Relaxed point defects in Pt5Sn2 (P4/mmm)

Each is one defect in a periodic cell, named by the atoms that it adds and removes. Nearby atoms may have rearranged, and its site needn't be the most stable one. Unless it was free, the lattice is the bulk crystal's, which may come from another functional.

One interstitial C atom (CPt10Sn4), relaxed in r2SCAN with the lattice free:
15
Lattice="-3.9801 -3.9801 0.0001 -7.9603 0 0.0002 19.9004 -0.0001 -8.0979" pbc="T T T"
Sn 13.932 -1.989 -7.702
Pt 9.952 -3.92 -6.021
Pt 8.021 -1.989 -6.021
Pt 11.883 -1.989 -6.021
Pt 9.952 -0.058 -6.021
Sn 0.002 -3.979 -4.178
Sn 3.982 -3.979 -4.178
Pt -1.988 -3.953 -2.263
Pt -3.952 -1.989 -2.263
Pt -0.025 -1.989 -2.263
Pt -1.988 -0.025 -2.263
C 1.992 -1.989 -1.78
Pt -7.958 -3.979 -0.126
Pt -3.978 -3.979 -0.126
Sn -1.988 -1.989 -0.041
